Relaxed structures: C2 BaTi2O5(10-1) on Cmc21 BaMgF4(010)

1 cell of BaTi2O5(10-1) on 3 of BaMgF4(010), with [010] along [100]; the film is strained by +4.9% and −0.5% in the plane and −1.9% along its normal. The learned potential PET-MAD placed the film on the substrate, for up to three pairs of terminations. DFT then relaxed up to 6 Å on each side of the interface, with the rest of the substrate held and the rest of the film rigid, and the same atoms of each slab alone.

The interface (33 Ba, 72 F, 18 Mg, 75 O and 30 Ti atoms), relaxed in r2SCAN+rVV10:
228
Lattice="4.1085 0 0 0 17.2939 0 0 0 57.6" pbc="T T F"
F 2.054 4.315 7.268
F 2.054 10.079 7.268
F 2.054 15.844 7.268
F 2.054 1.431 7.644
F 2.054 7.196 7.644
F 2.054 12.96 7.644
Ba 4.106 2.891 8.132
Ba 4.106 8.656 8.132
Ba 4.106 14.42 8.132
Mg 2.055 5.606 8.709
Mg 2.055 11.371 8.709
Mg 2.055 17.136 8.709
F 0 5.572 8.88
F 0 11.337 8.88
F 0 17.101 8.88
F 2.054 3.886 9.79
F 2.054 9.651 9.79
F 2.054 15.416 9.79
F 2.054 0.961 10.342
F 2.054 6.726 10.342
F 2.054 12.49 10.342
F 0.001 2.664 11.171
F 0.001 8.429 11.171
F 0.001 14.194 11.171
Mg 2.055 2.69 11.313
Mg 2.055 8.455 11.313
Mg 2.055 14.22 11.313
Ba 0 5.752 12.141
Ba 0 11.516 12.141
Ba 0 17.281 12.141
F 2.054 4.199 12.5
F 2.054 9.963 12.5
F 2.054 15.728 12.5
F 2.054 1.515 12.868
F 2.054 7.279 12.868
F 2.054 13.044 12.868
F 0 4.397 14.39
F 0 10.162 14.39
F 0 15.926 14.39
F 0 1.317 14.758
F 0 7.081 14.758
F 0 12.846 14.758
Ba 2.054 2.869 15.117
Ba 2.054 8.634 15.117
Ba 2.054 14.399 15.117
Mg 0 5.569 15.943
Mg 0 11.334 15.943
Mg 0 17.099 15.943
F 2.054 5.54 16.067
F 2.054 11.304 16.067
F 2.054 17.069 16.067
F 0 3.819 16.872
F 0 9.584 16.872
F 0 15.349 16.872
F 0 0.937 17.508
F 0 6.702 17.508
F 0 12.466 17.508
F 2.054 2.657 18.313
F 2.054 8.422 18.313
F 2.054 14.187 18.313
Mg 0 2.687 18.437
Mg 0 8.452 18.437
Mg 0 14.216 18.437
Ba 2.054 5.752 19.263
Ba 2.054 11.516 19.263
Ba 2.054 17.281 19.263
F 0 4.199 19.622
F 0 9.963 19.622
F 0 15.728 19.622
F 0 1.515 19.99
F 0 7.279 19.99
F 0 13.044 19.99
F 2.054 4.397 21.512
F 2.054 10.162 21.512
F 2.054 15.926 21.512
F 2.054 1.317 21.88
F 2.054 7.081 21.88
F 2.054 12.846 21.88
Ba 0 8.635 22.12
Ba 0 14.382 22.247
Ba 0 2.878 22.286
Mg 2.054 5.632 23.093
Mg 2.056 17.161 23.089
Mg 2.055 11.338 23.152
F 0.002 17.086 23.169
F 4.108 5.597 23.263
F 0.001 11.323 23.271
F 2.054 8.831 23.639
F 2.054 3.949 24.111
F 2.062 15.66 24.341
F 2.056 1.212 24.518
F 2.071 12.975 24.469
F 2.052 6.614 24.825
F 2.048 10.603 25.051
Mg 2.048 8.623 25.528
F 0 2.93 25.574
F 4.103 8.601 25.619
Mg 2.055 2.862 25.743
Mg 2.067 14.358 25.796
F 0.016 14.276 25.925
Ba 4.105 5.785 26.241
Ba 4.103 11.463 26.175
Ba 0.003 0.156 26.26
F 2.057 1.489 27.042
F 2.052 4.418 26.963
F 2.032 7.456 27.205
F 2.066 15.674 27.164
F 2.103 12.951 27.36
O 2.108 10.089 27.588
O 0.01 17.216 28.74
Ti 2.244 8.695 28.836
O 0.12 11.744 28.826
O 4.067 8.304 28.916
Ti 1.899 11.569 28.992
Ba 4.088 14.682 29.041
O 0.009 2.802 29.125
Ti 0.04 1.212 29.886
O 2.049 7.156 30.127
O 2.059 10.062 30.098
Ba 2.056 3.937 30.23
O 2.136 12.835 30.334
O 2.053 1.165 30.403
O 2.087 15.568 30.532
Ti 0.06 7.213 30.571
O 0.038 5.595 31.485
Ti 2.206 17.018 31.639
O 4.092 0.112 31.707
Ba 4.072 11.046 31.714
O 0.01 8.33 31.849
O 0.115 14.003 31.828
O 0.018 2.863 31.926
Ti 1.879 14.132 31.866
Ti 3.928 4.459 33.123
O 2.169 4.562 33.11
O 2.061 15.695 33.079
O 2.062 1.148 33.239
Ti 0.092 1.573 33.248
O 2.053 10.187 33.201
O 2.114 12.891 33.337
Ba 2.037 7.486 33.412
O 0.016 2.939 34.427
Ti 2.063 11.374 34.446
O 0.021 0.03 34.577
O 0.048 5.688 34.662
O 0.024 11.346 34.742
Ba 4.083 14.332 34.662
Ti 2.071 0.002 34.876
O 0.016 8.44 34.893
Ba 2.025 3.87 35.982
O 2.109 15.764 35.994
Ti 0.056 9.779 36.072
O 2.072 10.215 36.081
O 2.054 1.136 36.164
O 2.158 6.848 36.179
Ti 3.936 6.883 36.163
O 2.065 12.96 36.222
O 4.106 3.098 37.523
O 0.013 8.565 37.465
Ti 1.879 14.646 37.528
O 0.102 14.681 37.512
O 0.017 11.312 37.607
Ti 2.118 11.75 37.618
Ba 4.078 0.362 37.71
O 0.054 5.766 37.699
Ti 0.009 4.232 38.812
O 2.07 13.09 38.794
O 2.075 10.181 38.944
Ba 2.029 7.189 39.029
O 2.102 15.839 39.028
O 2.078 4.203 39.109
Ti 0.017 10.153 39.243
O 2.071 1.297 39.26
Ba 4.079 14.021 40.349
Ti 2.11 2.636 40.439
O 0.018 3.073 40.448
O 0.055 8.621 40.361
O 4.108 11.287 40.531
O 0.103 16.999 40.546
Ti 1.882 17.034 40.53
O 0.01 5.817 40.589
O 2.067 1.423 41.832
O 2.156 7.538 41.879
Ti 3.934 7.504 41.895
O 2.051 13.249 41.89
O 2.071 4.169 41.974
Ti 0.063 4.607 41.985
Ba 2.024 10.513 42.077
O 2.108 15.918 42.066
O 0.016 5.948 43.161
Ti 2.063 14.383 43.179
O 0.021 3.039 43.311
Ba 4.083 0.046 43.396
O 0.048 8.696 43.395
O 0.024 14.354 43.476
Ti 2.071 3.01 43.609
O 0.016 11.448 43.627
Ba 2.017 6.92 44.656
O 2.14 1.512 44.753
O 2.045 4.199 44.844
Ti 0.081 12.786 44.817
O 2.071 13.232 44.829
O 2.162 9.827 44.924
Ti 3.926 9.905 44.938
O 2.074 15.997 44.979
O 0.016 11.504 46.116
Ti 1.907 0.237 46.197
O 0.139 0.385 46.235
O 4.09 6.03 46.207
Ba 4.051 3.299 46.322
O 4.095 14.271 46.393
Ti 2.224 14.613 46.422
O 0.045 8.769 46.525
Ti 0.001 7.154 47.486
O 2.096 16.086 47.524
O 2.059 13.275 47.731
O 2.183 1.455 47.838
Ba 2.048 10.502 47.779
O 1.98 4.195 47.889
O 2.068 7.238 47.911
Ti 0.036 13.248 48.311
O 0.012 11.593 48.93
Ba 0.013 16.902 48.893
Ti 2.103 5.56 49.087
O 4.107 5.996 49.069
Ti 1.883 2.785 49.166
O 0.199 2.389 49.472
O 0.022 14.497 49.477
O 2.123 4.314 50.345

The strained slab of C2 BaTi2O5(10-1) alone (15 Ba, 75 O and 30 Ti atoms), relaxed in r2SCAN+rVV10:
120
Lattice="4.1085 0 0 0 17.2939 0 0 0 35.84" pbc="T T F"
O 2.148 10.063 6.611
O 0.212 11.986 7.474
O 0.02 17.173 7.483
O 0.085 8.346 7.843
Ti 1.897 11.579 7.771
Ti 1.948 8.805 7.852
O 0.011 2.776 8.013
Ba 0.022 14.738 8.051
Ti 0.038 1.125 8.65
O 2.12 7.148 9.017
O 1.915 10.18 9.057
O 2.194 12.912 9.115
O 2.059 1.106 9.222
Ba 2.053 3.88 9.16
Ti 4.062 7.208 9.448
O 2.103 15.579 9.415
O 0.069 5.602 10.405
Ti 2.224 17.05 10.52
O 4.097 0.11 10.555
Ba 4.034 11.087 10.621
O 4.078 8.342 10.72
O 0.142 14 10.711
Ti 1.915 14.138 10.747
O 0.022 2.873 10.829
Ti 3.935 4.472 12.012
O 2.172 4.556 12.009
O 2.077 15.676 11.956
O 2.07 1.139 12.112
Ti 0.083 1.585 12.129
O 2.038 10.181 12.095
O 2.136 12.87 12.195
Ba 2.006 7.475 12.283
O 0.015 2.934 13.316
Ti 2.062 11.37 13.334
O 0.021 0.025 13.466
O 0.048 5.683 13.55
O 0.023 11.341 13.631
Ba 4.083 14.327 13.55
O 0.016 8.435 13.781
Ti 2.071 17.291 13.764
Ba 2.025 3.865 14.87
O 2.109 15.759 14.883
Ti 0.056 9.774 14.961
O 2.072 10.21 14.969
O 2.053 1.131 15.053
O 2.157 6.843 15.068
Ti 3.936 6.878 15.051
O 2.064 12.955 15.11
O 4.105 3.093 16.412
O 0.013 8.56 16.354
Ti 1.879 14.642 16.417
O 0.101 14.676 16.4
O 0.017 11.307 16.495
Ti 2.117 11.745 16.506
Ba 4.078 0.357 16.598
O 0.054 5.762 16.587
Ti 0.008 4.227 17.701
O 2.07 13.086 17.682
O 2.075 10.177 17.833
Ba 2.029 7.184 17.917
O 2.102 15.834 17.917
O 2.078 4.199 17.998
O 2.07 1.292 18.148
Ti 0.017 10.148 18.131
O 0.055 8.616 19.25
Ba 4.079 14.016 19.237
Ti 2.11 2.632 19.328
O 0.018 3.068 19.336
O 4.108 11.282 19.42
O 0.103 16.994 19.435
Ti 1.881 17.03 19.418
O 0.01 5.813 19.477
O 2.067 1.418 20.721
O 2.156 7.534 20.767
Ti 3.933 7.499 20.784
O 2.051 13.244 20.779
O 2.071 4.164 20.862
Ti 0.063 4.603 20.873
Ba 2.024 10.508 20.965
O 2.108 15.913 20.954
O 0.015 5.943 22.049
Ti 2.062 14.378 22.068
O 0.021 3.034 22.2
Ba 4.083 0.042 22.284
O 0.048 8.692 22.284
O 0.023 14.35 22.365
Ti 2.071 3.006 22.498
O 0.016 11.443 22.515
Ba 2.017 6.915 23.544
O 2.139 1.508 23.641
O 2.045 4.194 23.733
Ti 0.081 12.782 23.706
O 2.071 13.227 23.718
O 2.162 9.822 23.813
Ti 3.925 9.9 23.826
O 2.074 15.992 23.867
O 0.016 11.499 25.004
Ti 1.907 0.232 25.086
O 0.139 0.38 25.124
O 4.089 6.025 25.095
Ba 4.05 3.294 25.21
O 4.095 14.266 25.281
Ti 2.224 14.608 25.31
O 0.045 8.764 25.413
Ti 0 7.149 26.375
O 2.096 16.081 26.412
O 2.059 13.27 26.619
O 2.183 1.45 26.727
Ba 2.048 10.497 26.668
O 1.979 4.19 26.777
O 2.067 7.233 26.799
Ti 0.036 13.243 27.2
O 0.012 11.588 27.818
Ba 0.013 16.897 27.782
Ti 2.103 5.556 27.975
O 4.107 5.991 27.957
Ti 1.883 2.781 28.054
O 0.199 2.384 28.36
O 0.022 14.492 28.366
O 2.122 4.309 29.233

The interface (33 Ba, 72 F, 18 Mg, 75 O and 30 Ti atoms), relaxed in r2SCAN+rVV10:
228
Lattice="4.1085 0 0 0 17.2939 0 0 0 57.6" pbc="T T F"
F 2.054 4.315 7.143
F 2.054 10.079 7.143
F 2.054 15.844 7.143
F 2.054 1.431 7.519
F 2.054 7.196 7.519
F 2.054 12.96 7.519
Ba 4.106 2.891 8.007
Ba 4.106 8.656 8.007
Ba 4.106 14.42 8.007
Mg 2.055 5.606 8.584
Mg 2.055 11.371 8.584
Mg 2.055 17.136 8.584
F 0 5.572 8.755
F 0 11.337 8.755
F 0 17.101 8.755
F 2.054 3.886 9.665
F 2.054 9.651 9.665
F 2.054 15.416 9.665
F 2.054 0.961 10.217
F 2.054 6.726 10.217
F 2.054 12.49 10.217
F 0.001 2.664 11.046
F 0.001 8.429 11.046
F 0.001 14.194 11.046
Mg 2.055 2.69 11.188
Mg 2.055 8.455 11.188
Mg 2.055 14.22 11.188
Ba 0 5.752 12.016
Ba 0 11.516 12.016
Ba 0 17.281 12.016
F 2.054 4.199 12.374
F 2.054 9.963 12.374
F 2.054 15.728 12.374
F 2.054 1.515 12.743
F 2.054 7.279 12.743
F 2.054 13.044 12.743
F 0 4.397 14.265
F 0 10.162 14.265
F 0 15.926 14.265
F 0 1.317 14.633
F 0 7.081 14.633
F 0 12.846 14.633
Ba 2.054 2.869 14.991
Ba 2.054 8.634 14.991
Ba 2.054 14.399 14.991
Mg 0 5.569 15.818
Mg 0 11.334 15.818
Mg 0 17.099 15.818
F 2.054 5.54 15.942
F 2.054 11.304 15.942
F 2.054 17.069 15.942
F 0 3.819 16.747
F 0 9.584 16.747
F 0 15.349 16.747
F 0 0.937 17.383
F 0 6.702 17.383
F 0 12.466 17.383
F 2.054 2.657 18.188
F 2.054 8.422 18.188
F 2.054 14.187 18.188
Mg 0 2.687 18.312
Mg 0 8.452 18.312
Mg 0 14.216 18.312
Ba 2.054 5.752 19.138
Ba 2.054 11.516 19.138
Ba 2.054 17.281 19.138
F 0 4.199 19.497
F 0 9.963 19.497
F 0 15.728 19.497
F 0 1.515 19.865
F 0 7.279 19.865
F 0 13.044 19.865
F 2.054 4.397 21.387
F 2.054 10.162 21.387
F 2.054 15.926 21.387
F 2.054 1.317 21.755
F 2.054 7.081 21.755
F 2.054 12.846 21.755
Ba 0 2.869 22.143
Ba 0 8.591 22.145
Ba 0 14.428 22.077
Mg 2.054 11.33 22.919
Mg 2.054 17.112 22.944
F 0 5.549 23.045
Mg 2.054 5.557 22.966
F 0 17.062 23.04
F 0 11.312 23.108
F 2.055 15.345 23.845
F 2.054 3.757 23.884
F 2.053 9.634 23.934
F 2.054 6.812 24.472
F 2.056 12.463 24.499
F 2.054 0.834 24.58
F 0.002 14.153 25.243
F 0 2.502 25.327
Mg 2.056 14.231 25.374
Mg 2.053 8.494 25.539
F 4.107 8.61 25.459
Mg 2.054 2.586 25.565
Ba 0.003 11.493 26.077
Ba 4.107 5.596 26.193
Ba 0 17.249 26.357
F 2.052 4.196 26.508
F 2.057 10.11 26.669
F 2.056 15.637 26.691
F 2.059 13.096 26.963
F 2.054 1.287 27.093
F 2.049 7.4 27.087
O 4.104 5.668 28.587
O 0.005 14.763 28.55
Ti 2.053 14.329 28.671
O 4.107 2.773 28.904
Ba 4.059 8.188 29.078
O 2.049 12.969 29.636
Ti 0.027 4.34 29.726
O 2.062 15.773 29.904
Ba 2.045 1.661 30.143
O 2.039 4.344 30.205
O 2.085 9.926 30.293
O 2.054 7.213 30.392
Ti 4.107 15.679 30.355
Ba 4.072 11.725 31.322
O 0.036 17.239 31.271
O 4.089 5.362 31.549
Ti 2.15 5.81 31.533
O 4.096 14.489 31.565
O 0.002 2.614 31.746
O 0.071 8.76 31.71
Ti 1.895 8.768 31.667
O 2.161 0.896 32.933
O 2.049 12.522 32.943
Ti 3.92 1.038 32.979
O 2.065 6.976 32.972
Ti 0.098 3.924 33.07
O 2.042 4.277 33.07
Ba 2.019 15.227 33.242
O 2.087 9.827 33.253
O 0.007 2.525 34.242
Ti 2.054 11.384 34.261
O 0.013 5.434 34.392
Ba 4.075 8.426 34.477
O 0.04 17.07 34.477
O 0.015 11.412 34.557
Ti 2.063 5.462 34.691
O 0.008 14.318 34.708
Ba 2.017 1.594 35.797
O 2.101 6.995 35.809
O 2.064 12.543 35.896
Ti 0.048 12.979 35.887
O 2.045 4.328 35.98
O 2.056 9.798 36.037
O 2.149 15.91 35.994
Ti 3.928 15.875 35.978
O 4.097 2.366 37.339
O 0.093 8.077 37.327
Ti 1.871 8.112 37.343
O 0.004 14.193 37.281
Ti 2.109 11.008 37.433
O 0.009 11.446 37.422
Ba 4.07 5.102 37.525
O 0.046 16.992 37.514
Ti 0 1.232 38.628
O 2.062 9.668 38.609
O 2.094 6.919 38.844
O 2.067 12.577 38.759
Ba 2.021 15.569 38.844
O 2.07 1.261 38.924
O 2.062 4.167 39.075
Ti 0.009 12.605 39.058
Ba 4.071 8.737 40.164
O 0.047 14.137 40.176
O 0.009 2.392 40.263
Ti 2.102 2.828 40.254
Ti 1.873 5.724 40.345
O 4.1 11.471 40.347
O 0.095 5.759 40.361
O 0.002 16.941 40.404
O 2.059 4.042 41.648
O 2.043 9.509 41.706
O 2.148 15.22 41.694
Ti 3.925 15.254 41.71
Ti 0.055 0.857 41.8
O 2.063 1.295 41.789
O 2.1 6.841 41.881
Ba 2.016 12.245 41.892
Ti 2.054 8.375 42.995
O 0.007 16.81 42.976
O 0.013 2.425 43.126
Ba 4.075 5.418 43.211
O 0.04 14.062 43.21
O 0.015 8.404 43.291
Ti 2.063 2.454 43.425
O 0.008 11.31 43.442
O 2.101 3.986 44.543
Ba 2.017 15.88 44.531
O 2.064 9.534 44.63
Ti 0.048 9.97 44.621
O 2.045 1.32 44.714
O 2.149 12.902 44.728
Ti 3.928 12.866 44.712
O 2.056 6.79 44.771
O 0.106 5.094 46.036
Ti 1.884 5.174 46.021
O 0.005 11.222 45.961
O 4.08 16.675 46.137
Ba 4.057 2.087 46.186
Ti 2.178 8.107 46.197
O 4.093 8.468 46.225
O 0.047 14.03 46.185
O 2.061 6.682 47.327
Ba 2.011 12.474 47.435
Ti 0.047 15.514 47.435
O 2.052 9.509 47.539
O 2.135 4.047 47.628
O 2.002 1.293 47.731
O 2.019 15.59 47.746
Ti 0.048 9.496 48.038
Ba 4.078 5.77 48.639
O 0.025 11.161 48.917
O 4.106 13.869 48.887
O 4.039 16.838 48.927
Ti 2.208 17.192 48.914
Ti 1.854 2.65 49.024
O 0.037 8.279 49.184
O 0.15 3.096 49.267
Ti 3.996 12.595 50.063
O 2.071 1.202 50.182
O 2.249 12.584 50.468

The strained slab of C2 BaTi2O5(10-1) alone (15 Ba, 75 O and 30 Ti atoms), relaxed in r2SCAN+rVV10:
120
Lattice="4.1085 0 0 0 17.2939 0 0 0 35.84" pbc="T T F"
O 4.104 5.715 6.907
O 0.014 14.712 6.981
Ti 2.062 14.337 7.162
O 4.103 2.78 7.398
Ba 4.071 8.083 7.582
O 2.062 12.873 7.926
Ti 0.021 4.431 8.05
O 2.068 15.636 8.458
Ba 2.043 1.733 8.596
O 2.038 4.391 8.611
O 2.087 9.879 8.778
Ti 0.009 15.625 8.846
O 2.056 7.188 8.852
Ba 4.071 11.631 9.776
O 0.043 17.162 9.754
O 4.086 5.324 9.98
Ti 2.17 5.755 9.986
O 4.105 14.411 10.028
O 0.006 2.554 10.239
O 0.072 8.717 10.19
Ti 1.898 8.714 10.152
O 2.161 0.854 11.398
O 2.065 6.946 11.43
O 2.051 12.476 11.398
Ti 3.919 1.007 11.453
Ti 0.094 3.885 11.523
O 2.046 4.246 11.519
O 2.089 9.792 11.727
Ba 2.022 15.187 11.722
O 0.009 2.491 12.71
Ti 2.056 11.35 12.729
O 0.014 5.4 12.861
Ba 4.077 8.393 12.945
O 0.041 17.036 12.945
O 0.017 11.378 13.026
Ti 2.064 5.428 13.159
O 0.009 14.285 13.176
Ba 2.018 1.561 14.265
O 2.102 6.961 14.278
O 2.047 4.295 14.448
O 2.065 12.509 14.364
Ti 0.049 12.945 14.355
Ti 3.929 15.841 14.446
O 2.058 9.764 14.505
O 2.151 15.876 14.463
O 0.006 14.159 15.749
O 4.099 2.332 15.807
O 0.095 8.043 15.795
Ti 1.873 8.078 15.812
Ti 2.111 10.974 15.901
O 0.01 11.412 15.89
Ba 4.071 5.068 15.993
O 0.047 16.958 15.982
Ti 0.002 1.199 17.096
O 2.063 9.634 17.077
O 2.069 12.543 17.227
O 2.095 6.885 17.312
Ba 2.022 15.535 17.312
O 2.071 1.227 17.393
O 2.064 4.133 17.543
Ti 0.01 12.571 17.526
Ba 4.072 8.703 18.632
O 0.048 14.104 18.645
O 0.011 2.358 18.731
Ti 2.103 2.794 18.722
O 0.097 5.725 18.829
Ti 1.875 5.69 18.813
O 4.101 11.437 18.815
O 0.003 16.907 18.872
O 2.06 4.008 20.116
O 2.044 9.475 20.174
O 2.149 15.186 20.162
Ti 3.927 15.221 20.179
Ti 0.056 0.823 20.268
O 2.065 1.261 20.257
O 2.101 6.807 20.349
Ba 2.017 12.211 20.36
O 0.009 16.776 21.444
Ti 2.056 8.341 21.463
O 0.014 2.392 21.594
Ba 4.077 5.384 21.679
O 0.041 14.028 21.679
O 0.017 8.37 21.759
Ti 2.064 2.42 21.893
O 0.009 11.276 21.91
O 2.102 3.952 23.012
Ba 2.018 15.846 22.999
O 2.065 9.501 23.098
Ti 0.049 9.937 23.089
O 2.047 1.286 23.182
O 2.058 6.756 23.239
Ti 3.929 12.833 23.18
O 2.151 12.868 23.196
O 0.006 11.188 24.429
O 0.107 5.061 24.504
Ti 1.885 5.14 24.489
O 4.081 16.641 24.605
Ba 4.058 2.053 24.655
Ti 2.18 8.074 24.665
O 4.095 8.434 24.694
O 0.049 13.996 24.653
O 2.062 6.649 25.795
Ba 2.012 12.44 25.903
Ti 0.048 15.48 25.903
O 2.054 9.475 26.008
O 2.136 4.013 26.096
O 2.004 1.259 26.199
O 2.021 15.556 26.214
Ti 0.05 9.462 26.506
Ba 4.079 5.736 27.107
O 0.027 11.127 27.385
O 4.107 13.835 27.355
O 4.04 16.804 27.395
Ti 2.21 17.158 27.382
Ti 1.855 2.616 27.492
O 0.152 3.062 27.735
O 0.039 8.245 27.652
Ti 3.997 12.562 28.531
O 2.072 1.168 28.65
O 2.25 12.55 28.936

The interface (33 Ba, 72 F, 18 Mg, 75 O and 30 Ti atoms), relaxed in r2SCAN+rVV10:
228
Lattice="4.1085 0 0 0 17.2939 0 0 0 57.6" pbc="T T F"
F 2.054 4.315 7.279
F 2.054 10.079 7.279
F 2.054 15.844 7.279
F 2.054 1.431 7.654
F 2.054 7.196 7.654
F 2.054 12.96 7.654
Ba 4.106 2.891 8.143
Ba 4.106 8.656 8.143
Ba 4.106 14.42 8.143
Mg 2.055 5.606 8.719
Mg 2.055 11.371 8.719
Mg 2.055 17.136 8.719
F 0 5.572 8.89
F 0 11.337 8.89
F 0 17.101 8.89
F 2.054 3.886 9.8
F 2.054 9.651 9.8
F 2.054 15.416 9.8
F 2.054 0.961 10.352
F 2.054 6.726 10.352
F 2.054 12.49 10.352
F 0.001 2.664 11.181
F 0.001 8.429 11.181
F 0.001 14.194 11.181
Mg 2.055 2.69 11.323
Mg 2.055 8.455 11.323
Mg 2.055 14.22 11.323
Ba 0 5.752 12.151
Ba 0 11.516 12.151
Ba 0 17.281 12.151
F 2.054 4.199 12.51
F 2.054 9.963 12.51
F 2.054 15.728 12.51
F 2.054 1.515 12.878
F 2.054 7.279 12.878
F 2.054 13.044 12.878
F 0 4.397 14.4
F 0 10.162 14.4
F 0 15.926 14.4
F 0 1.317 14.768
F 0 7.081 14.768
F 0 12.846 14.768
Ba 2.054 2.869 15.127
Ba 2.054 8.634 15.127
Ba 2.054 14.399 15.127
Mg 0 5.569 15.953
Mg 0 11.334 15.953
Mg 0 17.099 15.953
F 2.054 5.54 16.077
F 2.054 11.304 16.077
F 2.054 17.069 16.077
F 0 3.819 16.883
F 0 9.584 16.883
F 0 15.349 16.883
F 0 0.937 17.518
F 0 6.702 17.518
F 0 12.466 17.518
F 2.054 2.657 18.323
F 2.054 8.422 18.323
F 2.054 14.187 18.323
Mg 0 2.687 18.447
Mg 0 8.452 18.447
Mg 0 14.216 18.447
Ba 2.054 5.752 19.274
Ba 2.054 11.516 19.274
Ba 2.054 17.281 19.274
F 0 4.199 19.632
F 0 9.963 19.632
F 0 15.728 19.632
F 0 1.515 20
F 0 7.279 20
F 0 13.044 20
F 2.054 4.397 21.522
F 2.054 10.162 21.522
F 2.054 15.926 21.522
F 2.054 1.317 21.89
F 2.054 7.081 21.89
F 2.054 12.846 21.89
Ba 4.108 8.687 22.238
Ba 0 2.875 22.255
Ba 0 14.321 22.274
Mg 2.053 17.107 23.029
Mg 2.053 5.595 23.093
F 0 11.313 23.061
Mg 2.054 11.322 23.135
F 4.107 17.077 23.215
F 4.107 5.554 23.284
F 2.053 3.824 24.017
F 2.051 9.527 24.027
F 2.056 15.472 24.108
F 2.05 1.003 24.552
F 2.06 12.54 24.612
F 2.049 6.757 24.709
F 4.106 2.633 25.465
Mg 2.062 14.17 25.542
F 0.003 14.339 25.474
Mg 2.052 2.689 25.664
F 4.1 8.395 25.679
Mg 2.048 8.593 25.736
Ba 4.1 17.221 26.069
Ba 4.107 5.713 26.177
F 2.047 4.343 26.6
F 2.037 10.201 26.825
F 2.05 15.757 26.814
F 2.055 1.308 27.042
F 2.035 13.264 27.274
F 2.05 7.396 27.369
Ba 4.082 11.666 27.688
O 0.016 14.87 28.494
O 4.052 3.715 28.606
Ti 1.785 14.991 28.666
O 1.973 10.873 29.541
O 2.061 5.428 29.702
Ti 0.067 2.337 29.822
O 1.942 16.322 29.822
O 1.868 2.014 29.859
Ti 3.786 5.065 29.867
Ba 1.937 8.171 29.987
O 1.977 13.604 29.97
Ti 2.022 12.012 30.847
O 3.964 0.735 30.967
O 3.942 3.675 31.084
O 4.098 6.499 31.151
O 4.002 11.961 31.223
Ti 1.993 0.638 31.294
Ba 3.961 14.975 31.308
O 4.017 9.127 31.388
O 1.923 1.779 32.619
Ba 1.889 4.503 32.609
Ti 0.019 10.508 32.561
O 1.938 10.897 32.557
O 1.98 16.446 32.569
O 2.065 7.534 32.726
Ti 3.834 7.603 32.727
O 1.952 13.627 32.792
O 4.022 9.226 33.949
O 3.988 3.745 34.053
O 4.008 11.959 34.137
Ti 2 12.397 34.148
Ti 1.762 15.293 34.058
O 4.096 15.324 34.075
Ba 3.961 1.009 34.24
O 4.045 6.413 34.229
Ti 4 4.879 35.342
O 1.952 13.737 35.324
O 1.958 10.828 35.474
O 1.96 4.85 35.639
Ba 1.912 7.836 35.559
O 1.985 16.486 35.558
O 1.953 1.944 35.79
Ti 4.008 10.8 35.773
O 4.046 9.268 36.891
Ba 3.962 14.668 36.879
Ti 1.993 3.283 36.969
O 4.009 3.719 36.978
Ti 1.764 0.387 37.06
O 4.095 0.352 37.076
O 4.002 6.464 37.119
O 3.99 11.934 37.061
O 1.95 2.07 38.363
O 2.039 8.185 38.409
Ti 3.816 8.151 38.425
O 1.934 13.896 38.42
O 1.954 4.816 38.504
Ti 4.054 5.254 38.515
Ba 1.907 11.16 38.607
O 1.991 16.564 38.596
O 4.007 6.595 39.691
Ti 1.945 15.03 39.709
O 4.012 3.686 39.841
Ba 3.966 0.693 39.926
O 4.039 9.343 39.925
O 4.015 15.001 40.006
Ti 1.954 3.657 40.139
O 4.008 12.095 40.157
Ba 1.908 7.525 41.246
O 1.992 2.125 41.258
Ti 4.047 13.434 41.336
O 1.955 13.871 41.345
O 1.936 4.791 41.428
O 2.04 10.503 41.443
Ti 3.818 10.539 41.427
O 1.947 16.616 41.486
O 4.004 12.221 42.729
Ti 1.762 1.008 42.792
O 4.093 1.043 42.775
O 3.988 6.753 42.787
O 4.008 14.967 42.87
Ti 2 15.405 42.882
Ba 3.961 4.018 42.974
O 4.045 9.422 42.963
Ti 4 7.887 44.076
O 1.952 16.746 44.058
O 1.958 13.837 44.208
O 1.985 2.201 44.292
Ba 1.912 10.844 44.293
O 1.96 7.859 44.373
O 1.953 4.952 44.524
Ti 4.008 13.808 44.506
Ba 3.964 0.37 45.515
O 4.035 12.25 45.502
Ti 2.039 6.337 45.717
O 3.994 6.697 45.711
O 4.1 3.315 45.821
Ti 1.748 3.467 45.787
O 4.005 9.399 45.794
O 3.996 14.938 45.83
O 1.945 5.01 46.997
O 2.016 11.181 47.041
Ti 3.839 11.178 47.085
O 1.923 7.79 47.246
Ti 0.012 8.212 47.241
O 1.942 16.859 47.236
O 1.991 2.308 47.446
Ba 1.905 14.078 47.47
Ti 1.954 0.796 48.399
O 4.003 9.646 48.375
O 4.031 12.359 48.441
O 3.983 6.843 48.624
Ba 3.986 4.19 48.665
O 4.017 0.867 48.807
Ti 1.967 6.877 49.187
O 4.011 15.363 49.331
Ba 1.909 10.499 49.674
O 1.942 5.221 49.822
Ti 4.011 16.834 50.082
O 1.944 8.167 50.325
O 1.96 17.19 50.277
